Relaxed structures from a DFT study of an O vacancy in a stack of amorphous Al2O3 between Pt(111) electrodes

They can include metastable forms and reference structures, such as a clean host or a free molecule. Learned potentials proposed many of the starting structures, and made any amorphous part.

A periodic cell (Al58O86Pt75), relaxed in r2SCAN:
219
Lattice="10.0476 0 0 0.3865 10.0402 0 0.6893 0.0438 27.5804" pbc="T T T"
Pt 7.83 1.161 0.039
Pt 5.804 3.155 0.002
Pt 10.145 9.25 0.003
Pt 2.752 9.889 0.032
Pt 0.486 1.838 0.116
Pt 3.103 2.544 0.115
Pt 8.68 3.875 0.072
Pt 1.286 4.544 0.097
Pt 6.657 5.874 0.103
Pt 2.026 7.22 0.151
Pt 4.713 7.886 0.151
Pt 6.55 0.028 2.206
Pt 8.887 8.094 2.211
Pt 4.711 2.052 2.347
Pt 7.421 2.71 2.282
Pt 5.461 4.711 2.3
Pt 8.193 5.39 2.322
Pt 9.33 0.694 2.351
Pt 2.01 1.365 2.446
Pt 10.14 3.37 2.38
Pt 2.78 4.043 2.421
Pt 0.81 6.061 2.389
Pt 3.509 6.71 2.421
Pt 6.207 7.42 2.353
Pt 1.565 8.747 2.404
Pt 4.262 9.415 2.42
Pt 7.029 4.184 4.544
Pt 7.774 6.913 4.512
Pt 8.539 9.569 4.494
Pt 6.261 1.525 4.572
Pt 9.002 2.196 4.582
Pt 4.325 3.563 4.624
Pt 9.723 4.886 4.597
Pt 5.066 6.262 4.591
Pt 10.449 7.597 4.606
Pt 5.836 8.953 4.639
Pt 0.858 0.224 4.677
Pt 3.545 0.898 4.709
Pt 1.639 2.899 4.745
Pt 2.353 5.604 4.653
Pt 3.118 8.281 4.731
Pt 6.636 5.722 6.734
Pt 7.839 1.042 6.784
Pt 5.89 3.038 6.827
Pt 8.617 3.68 6.797
Pt 9.321 6.415 6.802
Pt 7.42 8.443 6.788
Pt 10.145 9.121 6.844
Pt 1.241 4.446 6.93
Pt 3.923 5.078 6.854
Pt 4.717 7.764 6.918
Pt 5.092 0.409 6.978
Pt 0.549 1.742 6.99
Pt 3.212 2.391 7.032
Pt 1.964 7.114 6.962
Pt 2.788 9.767 7.092
Pt 8.204 5.196 9.036
Pt 6.306 7.127 9.046
Pt 8.993 7.978 9.038
Pt 9.325 0.62 9.129
Pt 7.402 2.555 9.134
Pt 5.494 4.511 9.103
Pt 10.086 3.262 9.248
Pt 0.832 5.954 9.204
Pt 3.587 6.544 9.175
Pt 7.079 9.929 9.167
Pt 4.696 1.877 9.342
Pt 2.769 3.951 9.267
Pt 1.649 8.668 9.321
Pt 4.361 9.215 9.302
Pt 2.002 1.314 9.465
O 6.645 6.943 11.1
Al 6.596 8.68 11.231
Al 9.371 4.524 11.319
Al 6.374 3.185 11.414
Al 3.596 5.165 11.359
O 10.405 5.956 11.375
O 1.455 8.668 11.371
O 2.302 1.149 11.506
O 4.9 2.097 11.526
O 4.912 9.094 11.688
O 7.559 2 12.072
O 5.241 4.665 12.064
Al 1.428 7.086 12.141
O 7.701 4.442 12.159
O 3.152 6.714 12.174
Al 4.025 0.75 12.398
O 7.883 8.953 12.392
Al 1.248 0.081 12.495
O 9.991 3.396 12.548
O 2.794 3.976 12.462
Al 6.658 5.964 12.545
Al 7.372 0.55 13.047
Al 4.133 7.983 13.085
O 10.107 9.655 13.196
Al 4.339 3.6 13.333
Al 8.434 2.95 13.397
Al 1.488 3.167 13.373
O 3.232 9.649 13.4
Al 9.089 8.094 13.508
O 5.69 0.412 13.571
O 8.148 6.517 13.617
O 5.549 6.96 13.55
O 0.786 7.297 13.802
O 1.146 1.508 13.995
O 3.674 1.976 13.989
O 5.919 3.064 14.092
O 8.301 1.388 14.332
O 4.246 4.781 14.701
O 3.508 7.557 14.784
Al 9.621 0.266 14.9
Al 5.303 1.484 14.882
O 8.793 3.887 14.887
O 1.581 4.067 14.929
Al 2.504 0.735 15.028
Al 8.164 5.517 15.057
O 8.731 8.815 15.116
Al 1.834 7.873 15.158
Al 5.032 6.575 15.29
O 1.567 9.562 15.45
Al 5.654 3.855 15.716
O 6.541 5.379 15.725
O 4.2 0.446 15.903
Al 3.015 4.572 16.038
Al 10.264 4.197 16.108
O 6.029 8.003 16.111
O 9.455 5.838 16.194
O 6.431 2.229 16.3
Al 7.679 8.584 16.478
O 9.21 0.71 16.655
O 4.179 3.296 16.666
O 3.999 5.985 16.746
O 2.051 1.554 16.838
O 1.561 7.344 16.87
Al 8.022 2.017 16.983
Al 5.211 9.315 17.05
O 9.54 3.041 17.341
O 1.653 4.534 17.269
Al 10.029 6.849 17.481
Al 10.52 1.478 17.558
Al 3.434 2.161 17.764
Al 3.09 7.025 17.757
O 8.734 7.984 17.762
O 6.883 9.622 17.804
O 3.979 8.535 18.035
O 4.406 0.836 18.628
O 7.643 1.917 18.735
O 10.062 5.891 18.915
Al 1.577 4.675 19.026
O 2.913 3.048 19.218
O 2.675 6.15 19.219
Al 7.904 8.692 19.233
Al 6.104 1.195 19.289
O 10.375 1.268 19.294
Al 3.99 9.33 19.674
Al 9.075 2.657 19.786
O 7.363 7.073 19.91
O 7.934 4.179 20.044
O 2.219 8.819 20.044
Al 8.726 5.793 20.067
O 10.554 3.768 20.192
O 9.279 9.263 20.232
O 5.438 2.537 20.439
O 6.876 9.854 20.365
O 4.6 7.798 20.516
Al 10.89 9.937 20.454
Al 3.609 2.283 20.675
Al 2.794 7.103 20.735
Al 6.53 3.826 21.048
O 3.535 0.481 21.072
Al 6.062 7.018 21.167
O 8.517 1.745 21.273
Al 7.802 0.109 21.557
O 5.66 5.304 21.572
O 2.089 5.672 21.627
O 9.34 6.196 21.591
Al 1.122 4.173 21.82
O 2.624 3.004 21.957
O 0.983 0.283 22.158
Al 2.976 9.566 22.311
O 2.849 7.823 22.396
O 6.909 7.531 22.68
O 8.944 9.09 22.745
O 7.023 3.592 22.761
O 9.842 3.569 22.842
Al 8.835 7.308 22.764
Al 8.427 2.445 22.923
O 7.072 1.027 23.328
Al 2.541 6.245 23.297
Al 5.639 4.774 23.396
Al 2.962 3.162 23.695
O 4.706 3.138 23.757
O 1.873 4.598 23.882
O 4.198 5.744 23.885
Al 0.958 0.668 24.038
O 3.152 10.055 23.996
O 9.326 1.451 24.146
O 9.606 6.811 24.22
Al 8.809 9.898 24.343
Al 5.956 1.992 24.385
Al 10.54 3.602 24.475
O 6.732 5.746 24.521
Al 6.616 7.568 24.468
O 1.689 2.252 24.562
O 2.283 7.066 24.884
O 10.548 9.343 24.904
O 4.974 8.042 24.985
O 7.742 8.731 25.208
Al 10.688 7.598 25.305
Al 4.261 9.679 25.331
O 5.19 0.779 25.368
O 6.795 3.139 25.438
O 9.32 4.156 25.536
Al 3.93 6.611 25.475
Al 7.648 4.691 25.607
Pt 8.087 8.587 27.406
Pt 5.767 0.576 27.538
Pt 4.589 5.277 27.487
Pt 10.091 6.629 27.564

A periodic cell (Al58O86Pt75), relaxed in r2SCAN:
219
Lattice="10.0476 0 0 0.3865 10.0402 0 0.6893 0.0438 27.5804" pbc="T T T"
Pt 5.804 3.066 0.04
Pt 8.666 3.84 0.027
Pt 10.168 9.202 0.042
Pt 7.852 1.124 0.101
Pt 0.489 1.792 0.123
Pt 3.099 2.489 0.119
Pt 1.268 4.482 0.068
Pt 6.61 5.794 0.057
Pt 2.014 7.179 0.071
Pt 4.665 7.836 0.166
Pt 8.176 5.366 2.241
Pt 6.558 0.007 2.269
Pt 7.412 2.695 2.314
Pt 5.441 4.669 2.283
Pt 6.214 7.366 2.31
Pt 8.909 8.056 2.263
Pt 9.333 0.668 2.387
Pt 4.699 2.017 2.375
Pt 10.121 3.353 2.375
Pt 2.756 4.004 2.429
Pt 0.809 6.035 2.367
Pt 3.494 6.671 2.394
Pt 1.582 8.712 2.394
Pt 4.257 9.392 2.404
Pt 1.998 1.34 2.452
Pt 6.995 4.199 4.544
Pt 7.744 6.896 4.493
Pt 8.522 9.587 4.544
Pt 6.239 1.539 4.62
Pt 8.983 2.223 4.604
Pt 4.298 3.56 4.646
Pt 9.686 4.908 4.578
Pt 2.324 5.615 4.63
Pt 5.038 6.254 4.568
Pt 10.423 7.611 4.602
Pt 5.828 8.934 4.591
Pt 0.829 0.24 4.686
Pt 3.519 0.906 4.715
Pt 3.096 8.288 4.686
Pt 1.616 2.911 4.764
Pt 6.572 5.798 6.726
Pt 7.801 1.119 6.826
Pt 8.553 3.757 6.796
Pt 3.861 5.153 6.83
Pt 9.263 6.497 6.791
Pt 7.374 8.52 6.787
Pt 5.826 3.095 6.872
Pt 1.18 4.519 6.913
Pt 1.897 7.184 6.925
Pt 4.678 7.847 6.864
Pt 10.1 9.202 6.862
Pt 5.067 0.457 6.952
Pt 0.514 1.819 7.018
Pt 3.181 2.423 7.114
Pt 2.723 9.824 7.053
Pt 8.107 5.35 8.995
Pt 6.238 7.342 9.034
Pt 8.922 8.143 9.04
Pt 5.426 4.696 9.063
Pt 3.51 6.76 9.112
Pt 6.615 0.052 9.231
Pt 9.248 0.782 9.167
Pt 7.324 2.703 9.169
Pt 9.988 3.426 9.223
Pt 2.706 4.129 9.206
Pt 0.751 6.136 9.188
Pt 4.281 9.442 9.229
Pt 1.581 8.89 9.334
Pt 4.657 2.078 9.441
Pt 1.929 1.535 9.548
O 6.604 7.222 11.068
Al 3.564 5.489 11.257
O 10.293 6.111 11.337
Al 6.485 8.94 11.33
Al 9.299 4.628 11.355
O 1.291 8.864 11.394
O 4.984 2.155 11.538
O 2.106 1.448 11.655
O 7.591 4.618 11.922
O 4.855 9.346 11.909
O 5.15 4.954 11.959
Al 6.42 3.209 12.084
Al 1.326 7.244 12.105
O 2.75 4.233 12.238
O 3.067 6.979 12.168
O 7.73 2.014 12.445
O 10.072 3.471 12.418
Al 6.575 6.115 12.428
Al 1.057 0.22 12.544
Al 3.954 0.984 12.557
O 7.628 9.112 12.661
Al 1.65 3.154 13.138
Al 4.078 8.171 13.136
Al 4.21 4.032 13.277
O 9.924 9.728 13.33
Al 7.151 0.66 13.427
O 5.492 7.104 13.51
Al 8.935 8.111 13.54
O 3.051 9.879 13.48
Al 9.056 2.544 13.589
O 8.046 6.515 13.576
O 5.756 3.339 13.801
O 0.705 7.383 13.776
O 5.474 0.79 13.89
O 3.362 2.319 13.893
O 0.785 1.673 13.951
O 3.913 5.175 14.537
O 8.16 1.331 14.806
O 8.805 3.847 14.751
O 1.493 4.071 14.76
O 3.501 7.762 14.867
Al 2.264 0.884 15.03
Al 8.01 5.402 14.964
Al 9.43 0.045 15.145
Al 5.103 2.132 15.057
Al 1.78 7.923 15.112
Al 4.978 6.593 15.199
O 8.657 8.665 15.226
O 1.461 9.596 15.478
O 6.418 5.424 15.741
Al 2.878 4.578 15.835
O 3.975 0.797 15.964
Al 10.198 4.175 15.972
O 9.29 5.78 16.135
O 5.909 8.045 16.083
O 6.353 2.659 16.407
O 4.064 3.31 16.44
Al 7.525 8.623 16.546
O 1.836 1.651 16.718
O 1.472 7.253 16.748
Al 7.938 1.952 16.8
O 4.107 5.855 16.804
Al 5.025 9.428 16.825
O 9.119 0.513 16.873
Al 5.567 4.36 16.934
O 1.589 4.536 17.112
O 9.474 2.967 17.161
Al 9.899 6.816 17.377
Al 3.365 2.025 17.522
O 6.703 9.939 17.455
Al 10.399 1.458 17.573
Al 3.026 6.964 17.618
O 8.614 8.006 17.808
O 3.784 8.557 17.767
O 4.246 0.716 18.547
O 7.628 1.899 18.662
O 10.057 5.872 18.809
Al 1.574 4.581 18.869
Al 6.121 0.967 19.022
O 2.882 2.963 19.008
O 2.627 6.063 19.08
O 10.388 1.224 19.313
Al 8.141 8.474 19.465
Al 3.88 9.254 19.456
Al 6.251 3.848 19.742
Al 9.042 2.537 19.784
O 7.486 6.867 19.872
O 2.173 8.708 19.937
O 7.996 4.042 20.004
Al 5.803 6.428 19.984
O 4.563 7.617 20.046
O 5.406 2.342 20.125
O 10.536 3.774 20.099
Al 8.896 5.562 20.078
O 7.007 9.718 20.196
Al 3.613 2.114 20.447
O 9.405 9.125 20.431
Al 0.904 9.891 20.481
Al 2.753 7.022 20.583
O 3.558 0.311 20.945
O 5.73 5.066 21.105
O 8.619 1.646 21.276
O 2.217 5.565 21.529
Al 7.725 0.104 21.645
O 9.496 6.097 21.562
Al 1.219 4.07 21.714
O 2.636 2.844 21.754
O 1.103 0.111 22.163
O 3.129 7.689 22.228
Al 3.132 9.438 22.279
O 9.986 3.452 22.807
Al 8.877 7.034 22.836
O 8.619 8.854 22.817
Al 8.48 2.401 22.901
Al 6.12 5.182 22.869
O 7.016 1.158 23.092
Al 2.86 6.081 23.143
O 7.093 6.704 23.162
O 7.383 3.946 23.34
Al 3.05 2.914 23.499
O 4.696 2.697 23.625
O 4.577 5.608 23.714
O 2.12 4.462 23.764
Al 1.054 0.545 23.982
O 9.336 1.2 24.035
O 3.292 9.897 23.97
O 9.84 6.662 24.214
Al 5.939 1.811 24.381
Al 10.736 3.592 24.418
Al 9.046 9.617 24.383
O 1.738 2.13 24.453
O 2.562 6.872 24.74
Al 6.871 7.405 24.819
O 10.753 9.143 24.813
Al 7.733 4.241 25.097
O 5.16 7.873 25.057
Al 0.935 7.407 25.268
Al 4.366 9.499 25.33
O 5.362 0.516 25.411
Al 4.17 6.368 25.378
O 7.942 8.676 25.385
O 9.408 3.909 25.473
O 6.761 2.871 25.575
O 7.093 5.81 25.554
Pt 4.544 5.205 27.503
Pt 10.13 6.584 27.529
Pt 8.145 8.556 27.533
Pt 5.756 0.493 27.574
Pt 3.439 9.896 27.569

A periodic cell (Al58O86Pt75), relaxed in r2SCAN:
219
Lattice="10.0476 0 0 0.3865 10.0402 0 0.6893 0.0438 27.5804" pbc="T T T"
Pt 7.864 1.159 0.043
Pt 5.843 3.153 0.005
Pt 10.17 9.254 0.008
Pt 2.776 9.891 0.047
Pt 0.514 1.842 0.119
Pt 3.133 2.547 0.123
Pt 8.718 3.889 0.08
Pt 1.317 4.552 0.107
Pt 6.682 5.877 0.098
Pt 2.048 7.222 0.16
Pt 4.742 7.891 0.153
Pt 6.57 0.021 2.203
Pt 8.909 8.088 2.217
Pt 4.733 2.048 2.35
Pt 7.447 2.711 2.285
Pt 5.481 4.706 2.295
Pt 8.211 5.398 2.32
Pt 9.349 0.69 2.358
Pt 10.158 3.369 2.386
Pt 2.798 4.044 2.425
Pt 0.82 6.062 2.388
Pt 3.522 6.706 2.423
Pt 6.223 7.416 2.358
Pt 1.586 8.746 2.413
Pt 4.282 9.411 2.428
Pt 2.03 1.366 2.452
Pt 7.039 4.181 4.546
Pt 7.784 6.91 4.518
Pt 8.55 9.567 4.503
Pt 6.273 1.52 4.57
Pt 9.012 2.194 4.588
Pt 4.335 3.558 4.625
Pt 9.733 4.884 4.6
Pt 5.075 6.256 4.59
Pt 0.411 7.592 4.609
Pt 5.847 8.949 4.647
Pt 0.869 0.219 4.681
Pt 3.557 0.893 4.715
Pt 2.362 5.599 4.66
Pt 3.129 8.274 4.74
Pt 1.648 2.895 4.752
Pt 6.639 5.716 6.738
Pt 7.837 1.037 6.79
Pt 5.893 3.031 6.829
Pt 8.617 3.676 6.803
Pt 9.323 6.408 6.808
Pt 7.422 8.436 6.796
Pt 1.242 4.438 6.937
Pt 3.927 5.07 6.859
Pt 4.719 7.754 6.924
Pt 10.147 9.115 6.851
Pt 5.092 0.402 6.986
Pt 0.549 1.736 6.996
Pt 3.214 2.385 7.037
Pt 1.964 7.105 6.968
Pt 2.789 9.76 7.099
Pt 8.197 5.185 9.046
Pt 8.984 7.968 9.045
Pt 9.316 0.612 9.135
Pt 7.396 2.546 9.144
Pt 5.488 4.498 9.108
Pt 6.299 7.114 9.054
Pt 0.824 5.94 9.213
Pt 3.581 6.531 9.182
Pt 7.072 9.92 9.175
Pt 4.686 1.864 9.347
Pt 10.078 3.252 9.262
Pt 2.761 3.939 9.278
Pt 1.637 8.654 9.323
Pt 4.35 9.2 9.312
Pt 1.992 1.302 9.466
O 6.626 6.931 11.111
Al 6.578 8.668 11.235
Al 9.351 4.514 11.332
Al 6.355 3.174 11.42
Al 3.572 5.151 11.369
O 10.388 5.946 11.385
O 1.441 8.653 11.374
O 2.289 1.134 11.508
O 4.884 2.084 11.531
O 4.897 9.081 11.7
O 7.541 1.992 12.085
O 5.218 4.652 12.075
O 7.679 4.433 12.176
O 3.134 6.702 12.185
Al 1.411 7.075 12.152
Al 4.006 0.739 12.4
O 7.864 8.941 12.396
Al 1.231 0.067 12.49
O 2.768 3.97 12.484
O 9.966 3.399 12.576
Al 6.637 5.954 12.558
Al 7.36 0.539 13.057
Al 4.116 7.97 13.095
O 10.086 9.653 13.191
Al 4.318 3.594 13.346
Al 8.405 2.951 13.415
Al 1.461 3.168 13.401
O 3.212 9.638 13.406
Al 9.07 8.084 13.511
O 5.677 0.4 13.582
O 8.128 6.506 13.634
O 5.529 6.945 13.566
O 0.766 7.291 13.812
O 1.124 1.501 14.006
O 3.656 1.966 13.993
O 5.901 3.058 14.103
O 8.281 1.386 14.346
O 4.223 4.769 14.72
O 3.488 7.542 14.795
Al 9.613 0.265 14.893
Al 5.282 1.475 14.886
O 8.764 3.874 14.922
Al 2.481 0.718 15.024
O 1.556 4.064 14.964
Al 8.143 5.51 15.078
O 8.701 8.822 15.107
Al 1.817 7.854 15.177
Al 5.005 6.563 15.308
O 1.546 9.543 15.451
Al 5.632 3.846 15.728
O 6.519 5.371 15.748
O 4.17 0.441 15.907
Al 2.993 4.557 16.062
O 5.998 8 16.121
Al 10.248 4.203 16.151
O 9.437 5.839 16.212
O 6.405 2.217 16.311
Al 7.642 8.601 16.461
O 9.202 0.705 16.645
O 4.159 3.279 16.678
O 2.022 1.539 16.824
O 3.973 5.964 16.771
O 1.546 7.324 16.891
Al 8.016 2.017 16.953
Al 5.164 9.304 17.058
O 1.64 4.516 17.321
O 9.525 3.034 17.362
Al 10 6.871 17.494
Al 10.501 1.465 17.558
Al 3.419 2.11 17.738
O 8.696 8.014 17.743
Al 3.051 6.97 17.806
O 6.848 9.646 17.794
O 3.939 8.495 18.028
O 4.371 0.792 18.597
O 7.654 1.884 18.708
O 9.972 5.978 18.945
Al 1.709 4.5 19.094
Al 6.097 1.164 19.213
O 2.883 2.991 19.206
Al 7.89 8.728 19.217
O 10.377 1.282 19.298
O 2.667 6.074 19.287
Al 3.947 9.29 19.66
Al 9.052 2.657 19.75
Al 8.551 5.815 19.914
O 7.292 7.116 19.888
O 7.851 4.179 19.972
O 2.168 8.777 20.014
O 10.469 3.833 20.211
O 9.271 9.275 20.219
O 5.447 2.503 20.343
O 6.87 9.867 20.346
O 4.557 7.771 20.492
Al 10.887 9.942 20.455
Al 3.647 2.235 20.671
Al 2.729 7.114 20.763
O 3.534 0.425 21.039
Al 6.47 3.805 21.008
Al 6 7.01 21.162
O 8.514 1.785 21.271
Al 7.778 0.153 21.544
O 5.631 5.295 21.542
O 9.17 6.066 21.538
Al 10.449 4.791 21.731
O 1.85 5.799 21.712
O 2.913 3.006 21.974
O 1 0.271 22.149
Al 3.003 9.58 22.335
O 2.895 7.838 22.41
O 6.967 3.576 22.716
Al 8.805 7.321 22.719
O 6.908 7.496 22.659
O 8.921 9.088 22.695
Al 8.396 2.474 22.932
O 9.734 3.716 22.92
O 7.047 1.024 23.313
Al 2.514 6.272 23.348
Al 5.623 4.77 23.392
Al 2.977 3.221 23.66
O 4.233 5.822 23.845
O 4.724 3.213 23.942
Al 0.957 0.702 24.011
O 1.959 4.665 24.046
O 9.828 6.793 24.003
O 3.165 10.073 24.014
O 9.315 1.447 24.087
Al 8.813 9.896 24.304
Al 5.955 2 24.416
O 1.672 2.283 24.5
Al 10.599 3.685 24.474
O 6.774 5.719 24.507
Al 6.615 7.541 24.457
O 2.342 7.151 24.925
O 10.543 9.359 24.869
O 5.009 8.056 25.009
O 7.813 8.649 25.145
Al 10.712 7.621 25.258
Al 4.271 9.686 25.342
O 5.232 0.754 25.396
O 6.914 3.075 25.438
Al 3.967 6.617 25.471
O 9.371 4.197 25.567
Al 7.672 4.663 25.618
Pt 8.119 8.582 27.406
Pt 5.802 0.571 27.54
Pt 4.619 5.283 27.481
Pt 10.115 6.652 27.52

A periodic cell (Al58O87Pt75), relaxed in r2SCAN:
220
Lattice="10.0476 0 0 0.3865 10.0402 0 0.6893 0.0438 27.5804" pbc="T T T"
Pt 8.719 3.919 0.016
Pt 7.897 1.194 0.102
Pt 0.531 1.86 0.126
Pt 3.143 2.552 0.131
Pt 5.851 3.134 0.055
Pt 1.318 4.548 0.093
Pt 6.664 5.857 0.082
Pt 2.051 7.24 0.141
Pt 10.211 9.278 0.059
Pt 4.712 7.907 0.162
Pt 8.228 5.41 2.249
Pt 6.588 0.049 2.267
Pt 7.446 2.741 2.32
Pt 5.487 4.716 2.299
Pt 6.252 7.41 2.313
Pt 8.947 8.098 2.267
Pt 9.358 0.716 2.398
Pt 4.73 2.063 2.388
Pt 10.15 3.392 2.384
Pt 2.791 4.054 2.445
Pt 0.841 6.079 2.386
Pt 3.536 6.717 2.416
Pt 1.615 8.768 2.412
Pt 4.288 9.437 2.411
Pt 2.028 1.389 2.458
Pt 7.771 6.924 4.5
Pt 6.259 1.566 4.627
Pt 9.002 2.253 4.614
Pt 7.024 4.228 4.557
Pt 9.717 4.938 4.589
Pt 5.068 6.285 4.58
Pt 10.446 7.64 4.613
Pt 5.849 8.961 4.601
Pt 8.537 9.616 4.55
Pt 0.849 0.269 4.69
Pt 3.541 0.931 4.721
Pt 4.324 3.59 4.655
Pt 2.355 5.645 4.656
Pt 3.118 8.315 4.703
Pt 1.638 2.941 4.773
Pt 6.59 5.813 6.737
Pt 7.808 1.134 6.837
Pt 8.567 3.771 6.807
Pt 3.881 5.16 6.846
Pt 9.277 6.51 6.802
Pt 7.385 8.534 6.797
Pt 5.844 3.106 6.884
Pt 1.194 4.532 6.929
Pt 1.909 7.198 6.943
Pt 4.689 7.857 6.878
Pt 10.107 9.217 6.865
Pt 5.078 0.469 6.967
Pt 0.523 1.833 7.021
Pt 3.195 2.435 7.112
Pt 2.733 9.839 7.061
Pt 8.11 5.341 9.006
Pt 6.246 7.331 9.044
Pt 8.924 8.136 9.045
Pt 5.429 4.686 9.076
Pt 3.518 6.746 9.126
Pt 6.618 0.044 9.248
Pt 9.251 0.773 9.171
Pt 7.327 2.695 9.191
Pt 9.99 3.414 9.24
Pt 2.705 4.113 9.219
Pt 0.75 6.116 9.203
Pt 4.285 9.426 9.237
Pt 1.58 8.864 9.334
Pt 4.655 2.065 9.446
Pt 1.927 1.511 9.543
O 6.582 7.201 11.083
Al 3.529 5.461 11.268
Al 6.455 8.921 11.335
Al 9.268 4.612 11.367
O 10.263 6.095 11.351
O 1.265 8.841 11.396
O 4.954 2.141 11.554
O 2.093 1.411 11.651
O 7.561 4.598 11.944
O 4.825 9.33 11.917
O 5.118 4.928 11.973
Al 6.391 3.191 12.093
Al 1.297 7.225 12.118
O 3.037 6.955 12.171
O 2.711 4.214 12.265
Al 6.543 6.094 12.442
Al 1.027 0.198 12.536
Al 3.906 0.968 12.548
O 7.7 1.997 12.462
O 10.037 3.467 12.452
O 7.596 9.093 12.669
Al 4.042 8.153 13.136
Al 1.608 3.157 13.182
Al 4.18 4.002 13.286
O 9.896 9.71 13.331
Al 7.113 0.64 13.435
O 5.454 7.086 13.512
Al 8.907 8.087 13.535
O 3.014 9.857 13.486
Al 9.018 2.531 13.612
O 8.019 6.491 13.59
O 5.727 3.316 13.818
O 0.675 7.361 13.789
O 5.442 0.767 13.909
O 3.322 2.295 13.912
O 0.752 1.656 13.963
O 3.877 5.137 14.55
O 8.119 1.307 14.823
O 8.77 3.816 14.798
O 1.444 4.058 14.809
O 3.457 7.735 14.861
Al 2.224 0.854 15.021
Al 7.986 5.383 14.983
Al 5.079 2.112 15.065
Al 1.744 7.885 15.14
Al 9.779 10.055 15.143
Al 4.925 6.583 15.195
O 8.625 8.635 15.219
O 1.423 9.564 15.492
O 6.378 5.427 15.728
Al 2.841 4.543 15.857
O 3.94 0.753 15.979
Al 10.161 4.143 16.04
O 5.855 8.026 16.087
O 9.255 5.743 16.179
O 6.322 2.683 16.446
O 4.029 3.265 16.448
Al 7.47 8.61 16.514
O 1.809 1.614 16.714
Al 7.897 1.92 16.809
O 4.036 5.806 16.799
O 1.431 7.208 16.782
O 9.073 0.47 16.875
Al 5.5 4.376 16.883
Al 4.977 9.384 16.868
O 9.448 2.91 17.204
O 1.572 4.474 17.187
Al 9.836 6.817 17.407
O 6.692 9.958 17.395
Al 3.379 1.899 17.478
Al 10.375 1.382 17.558
Al 2.952 6.856 17.688
O 8.505 7.985 17.792
O 3.773 8.428 17.797
O 4.24 0.571 18.523
O 5.783 4.788 18.637
O 7.595 1.887 18.685
Al 1.821 4.287 18.921
O 9.914 6.047 18.91
Al 6.129 0.865 19
O 2.949 2.816 18.993
O 2.63 5.897 19.159
O 10.388 1.139 19.297
Al 8.1 8.372 19.473
Al 3.886 9.095 19.481
Al 9.092 2.487 19.751
Al 6.328 3.636 19.898
O 7.35 6.805 19.918
O 2.164 8.594 19.936
O 10.561 3.719 20.03
O 8.04 3.971 20.048
Al 8.701 5.6 20.013
Al 5.697 6.148 19.951
O 5.427 2.169 20.124
O 4.517 7.426 20.098
O 7.034 9.656 20.197
O 9.412 9.019 20.403
Al 3.655 1.975 20.477
Al 0.919 9.801 20.472
Al 2.745 6.922 20.656
O 3.602 0.165 20.934
O 5.699 4.814 21.169
O 8.65 1.617 21.271
Al 7.794 0.054 21.626
Al 10.675 4.539 21.606
O 2.02 5.592 21.635
O 9.44 5.879 21.561
O 2.875 2.803 21.748
O 1.133 0.103 22.14
O 3.002 7.658 22.295
Al 3.141 9.392 22.292
O 10.015 3.493 22.834
Al 9.077 7.09 22.806
O 8.862 8.917 22.81
Al 8.55 2.38 22.904
Al 5.767 4.508 22.94
O 7.099 1.093 23.15
O 7.438 6.767 23.249
O 7.422 3.827 23.335
Al 2.257 6.285 23.315
Al 3.126 3.094 23.419
O 4.891 2.954 23.524
O 4.759 5.58 23.829
O 10.527 6.781 23.812
Al 1.152 0.591 23.957
O 2.193 4.556 23.977
O 3.341 9.884 23.961
O 9.443 1.292 24.061
Al 6.024 1.875 24.378
O 1.888 2.161 24.384
Al 0.778 3.563 24.434
Al 9.101 9.725 24.389
Al 6.98 7.409 24.781
O 2.714 7.036 24.912
O 10.805 9.249 24.862
Al 7.797 4.291 25.057
O 5.287 7.917 25.095
Al 4.311 6.372 25.308
Al 4.424 9.508 25.321
O 5.33 0.634 25.365
O 9.481 4 25.44
Al 1.063 7.559 25.362
O 8.06 8.695 25.373
O 6.795 2.949 25.59
O 7.235 5.855 25.613
Pt 4.593 5.281 27.527
Pt 10.163 6.658 27.485
Pt 8.189 8.626 27.527
Pt 5.803 0.563 27.577
Pt 3.49 9.957 27.57
